Relaxed structures from a DFT study of interstitial Cu at the perfect screw dislocation in Ge (Fd-3m)

They can include metastable forms and reference structures, such as a clean host or a free molecule. Learned potentials proposed many of the starting structures, and made any amorphous part.

The defect in the dipole's cell (CuGe576, charge +1), relaxed in r2SCAN:
577
Lattice="21.2816 -19.7002 2.0054 20.7081 19.7002 -2.014 0 0 16.0607" pbc="T T T"
Ge 30.177 10.252 -1.01
Ge 27.844 9.479 -0.782
Ge 13.869 6.906 -0.66
Ge 13.874 9.365 -0.725
Ge 25.524 6.197 -0.567
Ge 16.191 10.208 -0.583
Ge 23.177 10.288 -0.57
Ge 25.491 13.591 -0.611
Ge 18.555 6.141 -0.489
Ge 20.869 6.986 -0.48
Ge 20.859 9.445 -0.524
Ge 16.191 12.669 -0.547
Ge 23.17 12.75 -0.517
Ge 18.505 13.509 -0.472
Ge 18.588 3.683 -0.343
Ge 18.482 15.968 -0.333
Ge 20.788 16.824 -0.312
Ge 20.723 19.279 -0.055
Ge 14.192 -0.473 0.049
Ge 16.449 0.382 -0.033
Ge 40.82 0.407 0.003
Ge 5.843 0.472 0.085
Ge 25.745 -3.673 0.419
Ge 14.117 -2.937 0.373
Ge 5.719 2.921 0.374
Ge 36.088 3.638 0.4
Ge 30.057 0.49 0.474
Ge 33.768 2.791 0.53
Ge 28.065 -2.836 0.574
Ge 8.051 3.671 0.63
Ge 11.829 -6.295 0.745
Ge 11.839 -3.875 0.667
Ge 8.049 6.15 0.734
Ge 30.465 -6.971 0.878
Ge 31.356 6.962 0.865
Ge 31.362 9.427 0.943
Ge 10.363 9.42 1.013
Ge 9.476 -6.986 1.08
Ge 10.364 6.952 1.092
Ge 32.783 -6.18 1.235
Ge 28.985 3.805 1.244
Ge 29.008 6.242 1.183
Ge 12.7 10.189 1.239
Ge 32.789 -3.702 1.346
Ge 26.679 10.29 1.275
Ge 26.678 12.759 1.342
Ge 7.068 -2.774 1.437
Ge 12.756 2.8 1.405
Ge 15.053 6.109 1.397
Ge 17.365 9.403 1.441
Ge 24.352 9.474 1.418
Ge 15.018 13.483 1.45
Ge 22.042 6.171 1.534
Ge 17.373 6.944 1.492
Ge 24.357 7.015 1.451
Ge 19.681 10.245 1.483
Ge 19.672 12.704 1.529
Ge 21.986 13.547 1.517
Ge 4.753 -3.641 1.561
Ge 35.118 -2.937 1.595
Ge 26.699 2.905 1.584
Ge 15.074 3.647 1.55
Ge 10.758 -0.566 1.673
Ge 19.759 2.858 1.7
Ge 22.064 3.711 1.675
Ge 21.954 16.004 1.664
Ge 35.03 -0.49 1.92
Ge 26.617 0.447 1.936
Ge 17.541 -0.453 2.035
Ge 24.362 -0.405 2.006
Ge 2.297 0.44 1.988
Ge 12.975 0.371 1.964
Ge 19.841 0.405 1.981
Ge 37.336 0.381 2
Ge 6.978 -0.34 2.115
Ge 20.047 -16.838 2.274
Ge 22.352 -15.983 2.297
Ge 22.233 -3.702 2.307
Ge 17.595 -2.91 2.279
Ge 22.326 -13.525 2.433
Ge 19.955 -7 2.44
Ge 15.288 -3.755 2.383
Ge 24.537 -2.85 2.355
Ge 37.268 2.829 2.356
Ge 4.549 3.741 2.388
Ge 17.666 -12.76 2.475
Ge 24.64 -12.685 2.512
Ge 17.652 -10.3 2.527
Ge 24.637 -10.224 2.546
Ge 19.97 -9.459 2.484
Ge 15.303 -6.212 2.522
Ge 22.269 -6.158 2.452
Ge 15.345 -13.597 2.567
Ge 26.956 -6.923 2.626
Ge 10.629 -2.892 2.613
Ge 12.988 -9.499 2.731
Ge 26.954 -9.381 2.689
Ge 12.99 -7.047 2.738
Ge 29.311 -3.654 2.707
Ge 32.556 3.657 2.667
Ge 29.295 -6.129 2.822
Ge 9.204 3.008 2.764
Ge 32.551 6.124 2.8
Ge 9.107 0.597 3.048
Ge 30.18 10.264 3.009
Ge 30.062 0.636 3.093
Ge 33.989 -7.058 3.241
Ge 8.302 -6.129 3.159
Ge 30.198 3.046 3.209
Ge 11.552 6.114 3.172
Ge 8.319 -3.654 3.281
Ge 11.556 3.643 3.316
Ge 27.849 7.007 3.257
Ge 13.869 9.397 3.3
Ge 27.852 9.472 3.253
Ge 31.621 -2.889 3.361
Ge 13.876 6.931 3.364
Ge 16.193 10.214 3.434
Ge 23.174 10.279 3.442
Ge 25.487 13.578 3.39
Ge 18.548 6.132 3.523
Ge 25.524 6.202 3.454
Ge 20.864 6.978 3.531
Ge 20.856 9.437 3.487
Ge 16.186 12.673 3.469
Ge 23.168 12.739 3.494
Ge 18.501 13.516 3.546
Ge 36.29 -3.759 3.599
Ge 3.549 -2.837 3.63
Ge 16.265 2.819 3.617
Ge 25.534 3.745 3.585
Ge 38.597 -2.911 3.698
Ge 23.231 2.893 3.704
Ge 18.577 3.672 3.669
Ge 18.477 15.976 3.687
Ge 20.782 16.828 3.709
Ge 38.555 -0.454 3.949
Ge 27.932 -0.347 3.91
Ge 3.384 -0.393 3.985
Ge 20.993 -0.423 4.024
Ge 16.313 0.373 3.99
Ge 23.271 0.44 3.994
Ge 33.979 0.38 4.026
Ge 40.852 0.405 3.995
Ge 20.706 19.281 3.993
Ge 13.994 -0.489 4.099
Ge 5.642 0.459 4.066
Ge 23.527 -16.807 4.277
Ge 18.873 -16.023 4.318
Ge 18.762 -3.731 4.304
Ge 21.067 -2.877 4.281
Ge 31.772 -0.574 4.325
Ge 18.791 -6.189 4.441
Ge 25.738 -3.645 4.43
Ge 14.115 -2.937 4.388
Ge 5.717 2.922 4.391
Ge 36.079 3.652 4.427
Ge 18.84 -13.563 4.462
Ge 25.811 -13.503 4.522
Ge 21.156 -12.719 4.452
Ge 21.144 -10.258 4.495
Ge 23.463 -9.418 4.538
Ge 16.477 -7.027 4.518
Ge 23.452 -6.956 4.486
Ge 14.173 -12.78 4.624
Ge 16.484 -9.486 4.551
Ge 25.772 -6.112 4.586
Ge 11.782 -3.687 4.643
Ge 28.054 -2.783 4.554
Ge 33.761 2.809 4.571
Ge 28.132 -12.688 4.697
Ge 14.169 -10.326 4.69
Ge 28.132 -10.231 4.712
Ge 11.785 -6.167 4.745
Ge 7.996 3.859 4.686
Ge 8.005 6.279 4.765
Ge 30.469 -6.988 4.897
Ge 31.361 6.963 4.877
Ge 30.461 -9.449 4.968
Ge 10.367 9.428 5.029
Ge 31.361 9.427 4.956
Ge 9.47 -6.968 5.105
Ge 10.359 6.967 5.101
Ge 32.824 -6.298 5.23
Ge 29.037 6.185 5.233
Ge 32.835 -3.877 5.306
Ge 29.021 3.718 5.326
Ge 12.696 10.209 5.282
Ge 26.664 10.311 5.284
Ge 7.078 -2.816 5.418
Ge 15.053 6.092 5.412
Ge 24.347 9.474 5.434
Ge 26.663 12.768 5.358
Ge 12.767 2.761 5.452
Ge 22.035 6.174 5.548
Ge 17.373 6.938 5.508
Ge 24.349 7.014 5.467
Ge 17.366 9.4 5.456
Ge 19.685 10.243 5.497
Ge 19.678 12.704 5.541
Ge 15.019 13.484 5.473
Ge 21.994 13.55 5.529
Ge 4.76 -3.661 5.561
Ge 35.113 -2.937 5.605
Ge 26.702 2.931 5.601
Ge 15.083 3.624 5.571
Ge 9.076 0.551 5.689
Ge 19.754 2.86 5.713
Ge 22.058 3.717 5.687
Ge 21.966 16.01 5.674
Ge 35.194 -0.475 5.938
Ge 26.784 0.483 5.914
Ge 17.537 -0.455 6.005
Ge 6.86 -0.388 5.979
Ge 24.481 -0.39 6.01
Ge 19.82 0.406 5.976
Ge 37.452 0.379 6.012
Ge 12.858 0.326 6.129
Ge 2.297 0.437 6.058
Ge 20.054 -16.842 6.285
Ge 22.36 -15.992 6.308
Ge 22.242 -3.69 6.325
Ge 17.589 -2.909 6.286
Ge 22.332 -13.533 6.447
Ge 15.285 -3.758 6.402
Ge 24.552 -2.837 6.378
Ge 37.287 2.823 6.36
Ge 4.546 3.741 6.401
Ge 17.666 -12.751 6.494
Ge 24.647 -12.691 6.527
Ge 17.655 -10.292 6.545
Ge 19.973 -9.452 6.503
Ge 19.961 -6.993 6.46
Ge 15.304 -6.215 6.529
Ge 22.276 -6.149 6.469
Ge 15.347 -13.588 6.594
Ge 24.635 -10.233 6.56
Ge 26.95 -6.953 6.632
Ge 9.205 2.874 6.631
Ge 12.984 -9.491 6.717
Ge 26.961 -9.419 6.696
Ge 12.982 -7.031 6.703
Ge 29.269 -3.667 6.683
Ge 32.516 3.648 6.698
Ge 29.274 -6.137 6.826
Ge 10.63 -3.02 6.776
Ge 32.532 6.122 6.821
Ge 31.738 -0.624 6.941
Ge 30.177 10.258 7.022
Ge 10.729 -0.611 7.062
Ge 8.282 -6.126 7.183
Ge 31.62 -3.032 7.228
Ge 11.532 6.109 7.179
Ge 27.829 7.05 7.241
Ge 27.839 9.496 7.25
Ge 33.981 -7.035 7.3
Ge 8.28 -3.657 7.329
Ge 30.194 2.906 7.329
Ge 11.516 3.636 7.299
Ge 13.875 9.363 7.307
Ge 13.87 6.905 7.372
Ge 16.192 10.207 7.448
Ge 25.493 13.587 7.418
Ge 18.557 6.141 7.542
Ge 25.522 6.204 7.465
Ge 20.861 9.445 7.506
Ge 23.179 10.287 7.459
Ge 16.191 12.668 7.483
Ge 23.171 12.749 7.514
Ge 36.284 -3.759 7.606
Ge 3.571 -2.841 7.636
Ge 16.284 2.828 7.645
Ge 25.53 3.748 7.607
Ge 20.871 6.985 7.551
Ge 18.506 13.509 7.559
Ge 38.588 -2.909 7.723
Ge 23.226 2.896 7.713
Ge 18.589 3.683 7.689
Ge 18.482 15.967 7.696
Ge 20.788 16.823 7.718
Ge 33.855 0.326 7.888
Ge 38.541 -0.456 8.006
Ge 3.526 -0.393 8.009
Ge 20.981 -0.42 8.019
Ge 27.82 -0.393 8.029
Ge 16.451 0.382 8.001
Ge 23.28 0.441 7.972
Ge 40.822 0.407 8.035
Ge 20.721 19.278 7.978
Ge 14.193 -0.472 8.081
Ge 5.843 0.472 8.116
Ge 30.03 0.573 8.191
Ge 23.521 -16.805 8.303
Ge 18.882 -16.018 8.328
Ge 18.757 -3.724 8.317
Ge 21.064 -2.874 8.295
Ge 25.743 -3.666 8.444
Ge 14.119 -2.936 8.404
Ge 5.719 2.921 8.405
Ge 36.081 3.63 8.425
Ge 18.847 -13.561 8.472
Ge 25.814 -13.501 8.547
Ge 21.16 -12.718 8.462
Ge 21.147 -10.26 8.508
Ge 16.469 -7.026 8.535
Ge 23.451 -6.961 8.501
Ge 18.785 -6.183 8.456
Ge 33.765 2.764 8.544
Ge 14.156 -12.768 8.641
Ge 16.479 -9.485 8.568
Ge 23.463 -9.42 8.552
Ge 25.77 -6.128 8.596
Ge 28.058 -2.819 8.584
Ge 14.152 -10.3 8.703
Ge 11.84 -3.873 8.697
Ge 8.051 3.671 8.661
Ge 28.127 -12.666 8.764
Ge 28.128 -10.212 8.758
Ge 11.831 -6.292 8.775
Ge 8.05 6.15 8.764
Ge 30.464 -6.973 8.904
Ge 31.358 6.979 8.899
Ge 30.465 -9.441 8.984
Ge 10.363 9.42 9.043
Ge 31.365 9.439 8.976
Ge 9.477 -6.982 9.111
Ge 10.364 6.952 9.123
Ge 29.002 6.295 9.225
Ge 32.781 -6.179 9.257
Ge 32.784 -3.702 9.347
Ge 28.987 3.879 9.287
Ge 12.699 10.193 9.269
Ge 26.679 10.294 9.313
Ge 12.756 2.8 9.436
Ge 15.054 6.109 9.429
Ge 26.678 12.762 9.376
Ge 7.068 -2.775 9.467
Ge 17.373 6.945 9.522
Ge 24.357 7.018 9.484
Ge 17.366 9.404 9.472
Ge 24.352 9.477 9.451
Ge 19.682 10.245 9.513
Ge 15.016 13.484 9.479
Ge 21.987 13.547 9.547
Ge 4.755 -3.644 9.591
Ge 35.112 -2.939 9.62
Ge 26.714 2.933 9.611
Ge 15.074 3.647 9.581
Ge 22.043 6.172 9.567
Ge 19.673 12.704 9.56
Ge 10.758 -0.566 9.703
Ge 19.761 2.859 9.733
Ge 22.067 3.712 9.708
Ge 21.954 16.004 9.694
Ge 35.001 -0.491 9.911
Ge 24.391 -0.391 10.038
Ge 2.296 0.439 10.02
Ge 12.974 0.372 9.995
Ge 19.843 0.406 10.02
Ge 37.317 0.378 10.017
Ge 26.651 0.475 9.969
Ge 17.543 -0.451 10.071
Ge 6.979 -0.34 10.146
Ge 20.047 -16.838 10.304
Ge 22.352 -15.983 10.327
Ge 22.24 -3.696 10.338
Ge 17.597 -2.908 10.311
Ge 15.29 -3.753 10.414
Ge 24.546 -2.839 10.385
Ge 37.265 2.827 10.38
Ge 4.549 3.741 10.419
Ge 22.325 -13.525 10.464
Ge 17.664 -12.761 10.505
Ge 24.64 -12.685 10.542
Ge 19.971 -9.458 10.515
Ge 19.958 -6.998 10.471
Ge 22.273 -6.153 10.482
Ge 15.343 -13.602 10.594
Ge 17.653 -10.3 10.558
Ge 24.636 -10.225 10.577
Ge 15.305 -6.209 10.553
Ge 10.629 -2.891 10.643
Ge 26.952 -9.383 10.718
Ge 26.952 -6.925 10.653
Ge 29.287 -3.662 10.72
Ge 32.564 3.653 10.677
Ge 12.991 -9.491 10.763
Ge 12.992 -7.042 10.77
Ge 29.289 -6.135 10.847
Ge 30.116 0.625 10.818
Ge 9.204 3.008 10.795
Ge 32.555 6.12 10.823
Ge 30.181 10.268 11.042
Ge 9.107 0.598 11.078
Ge 8.303 -6.128 11.19
Ge 30.21 3.025 11.197
Ge 11.552 6.115 11.202
Ge 33.985 -7.054 11.267
Ge 8.319 -3.653 11.312
Ge 11.556 3.644 11.346
Ge 27.848 7.018 11.304
Ge 13.868 9.4 11.33
Ge 27.851 9.482 11.297
Ge 31.6 -2.923 11.363
Ge 13.875 6.934 11.395
Ge 25.486 13.579 11.424
Ge 25.524 6.207 11.489
Ge 20.856 9.438 11.519
Ge 16.193 10.216 11.464
Ge 23.174 10.28 11.474
Ge 16.185 12.675 11.498
Ge 23.168 12.739 11.526
Ge 36.288 -3.757 11.623
Ge 16.265 2.82 11.648
Ge 25.54 3.75 11.614
Ge 18.548 6.133 11.554
Ge 20.863 6.979 11.562
Ge 18.5 13.517 11.576
Ge 38.595 -2.91 11.727
Ge 3.55 -2.838 11.66
Ge 23.237 2.895 11.737
Ge 18.576 3.673 11.699
Ge 18.476 15.977 11.716
Ge 20.781 16.828 11.738
Ge 28.04 -0.32 11.921
Ge 38.538 -0.453 11.973
Ge 3.384 -0.394 12.015
Ge 16.31 0.373 12.021
Ge 23.295 0.442 12.03
Ge 33.987 0.382 12.049
Ge 40.84 0.404 12.024
Ge 20.701 19.282 12.02
Ge 31.766 -0.568 12.133
Ge 13.992 -0.488 12.13
Ge 21.01 -0.42 12.058
Ge 5.641 0.459 12.096
Ge 23.526 -16.807 12.307
Ge 18.871 -16.024 12.346
Ge 18.766 -3.729 12.335
Ge 21.072 -2.875 12.313
Ge 14.115 -2.937 12.418
Ge 5.717 2.922 12.422
Ge 18.839 -13.564 12.491
Ge 21.156 -12.718 12.482
Ge 21.146 -10.256 12.525
Ge 16.479 -7.026 12.548
Ge 23.457 -6.951 12.516
Ge 18.794 -6.187 12.472
Ge 25.75 -3.635 12.458
Ge 36.081 3.65 12.453
Ge 25.812 -13.502 12.552
Ge 16.486 -9.485 12.581
Ge 23.465 -9.414 12.568
Ge 25.779 -6.105 12.615
Ge 28.07 -2.767 12.583
Ge 33.762 2.807 12.589
Ge 14.176 -12.78 12.65
Ge 28.133 -12.687 12.727
Ge 14.171 -10.325 12.719
Ge 28.132 -10.229 12.742
Ge 11.782 -3.686 12.674
Ge 7.996 3.86 12.717
Ge 11.785 -6.165 12.777
Ge 8.005 6.28 12.795
Ge 30.468 -6.985 12.924
Ge 31.369 6.954 12.903
Ge 30.461 -9.447 12.997
Ge 31.362 9.422 12.986
Ge 9.47 -6.965 13.138
Ge 10.359 6.969 13.131
Ge 10.367 9.431 13.059
Ge 32.821 -6.289 13.256
Ge 32.838 -3.863 13.322
Ge 29.038 3.666 13.332
Ge 29.055 6.158 13.26
Ge 12.695 10.215 13.311
Ge 26.662 10.314 13.323
Ge 7.078 -2.816 13.449
Ge 15.052 6.093 13.441
Ge 26.662 12.77 13.393
Ge 12.766 2.761 13.482
Ge 17.371 6.939 13.538
Ge 24.348 7.015 13.501
Ge 17.365 9.401 13.486
Ge 24.346 9.474 13.467
Ge 19.684 10.244 13.527
Ge 15.019 13.486 13.503
Ge 4.76 -3.661 13.593
Ge 35.117 -2.938 13.636
Ge 26.706 2.926 13.631
Ge 15.082 3.625 13.6
Ge 22.034 6.175 13.579
Ge 19.677 12.705 13.571
Ge 21.993 13.551 13.559
Ge 9.075 0.551 13.719
Ge 19.754 2.86 13.742
Ge 22.059 3.717 13.716
Ge 21.965 16.011 13.704
Cu 30.395 0.569 13.765
Ge 26.856 0.482 13.949
Ge 17.538 -0.455 14.033
Ge 35.177 -0.478 13.971
Ge 6.86 -0.387 14.009
Ge 24.526 -0.393 14.04
Ge 19.821 0.405 14.003
Ge 37.44 0.378 14.044
Ge 2.294 0.437 14.086
Ge 12.856 0.326 14.159
Ge 20.051 -16.842 14.314
Ge 22.358 -15.993 14.338
Ge 17.589 -2.909 14.315
Ge 15.285 -3.759 14.432
Ge 22.248 -3.688 14.356
Ge 24.563 -2.838 14.411
Ge 37.283 2.824 14.39
Ge 4.545 3.741 14.431
Ge 22.332 -13.533 14.477
Ge 17.665 -12.752 14.524
Ge 19.974 -9.451 14.533
Ge 19.963 -6.992 14.49
Ge 22.28 -6.148 14.5
Ge 15.347 -13.59 14.622
Ge 24.647 -12.691 14.557
Ge 17.655 -10.292 14.575
Ge 24.636 -10.232 14.591
Ge 15.304 -6.216 14.559
Ge 12.985 -9.494 14.746
Ge 26.962 -9.418 14.726
Ge 12.982 -7.034 14.734
Ge 26.951 -6.951 14.662
Ge 29.265 -3.664 14.716
Ge 9.205 2.875 14.662
Ge 32.52 3.622 14.717
Ge 10.63 -3.02 14.807
Ge 32.53 6.105 14.849
Ge 29.276 -6.137 14.857
Ge 10.728 -0.611 15.093
Ge 8.281 -6.126 15.216
Ge 11.532 6.11 15.209
Ge 33.979 -7.026 15.33
Ge 31.624 -3.069 15.262
Ge 31.785 -0.659 15.283
Ge 30.226 2.768 15.334
Ge 11.515 3.636 15.329
Ge 27.838 7.026 15.267
Ge 8.279 -3.656 15.36
Ge 36.285 -3.757 15.64
Ge 25.531 3.739 15.638
Ge 3.57 -2.84 15.666
Ge 16.283 2.828 15.674
Ge 23.224 2.893 15.741
Ge 38.589 -2.907 15.753
Ge 38.539 -0.455 16.037
Ge 3.525 -0.391 16.038
Ge 20.985 -0.422 16.04
Ge 23.288 0.437 15.99
Ge 33.918 0.36 15.968
Ge 27.844 -0.411 16.095
Ge 23.52 -16.805 16.333
Ge 18.756 -3.726 16.346
Ge 21.063 -2.875 16.323
Ge 18.88 -16.019 16.359
Ge 18.845 -13.562 16.502
Ge 21.159 -12.72 16.493
Ge 21.146 -10.262 16.538
Ge 23.451 -6.964 16.533
Ge 18.784 -6.186 16.485
Ge 25.814 -13.501 16.577
Ge 16.477 -9.489 16.598
Ge 23.463 -9.422 16.582
Ge 16.468 -7.029 16.564
Ge 25.771 -6.132 16.629
Ge 14.155 -12.778 16.671
Ge 14.149 -10.308 16.733
Ge 28.127 -12.665 16.794
Ge 28.129 -10.211 16.789
Ge 30.465 -9.439 17.015
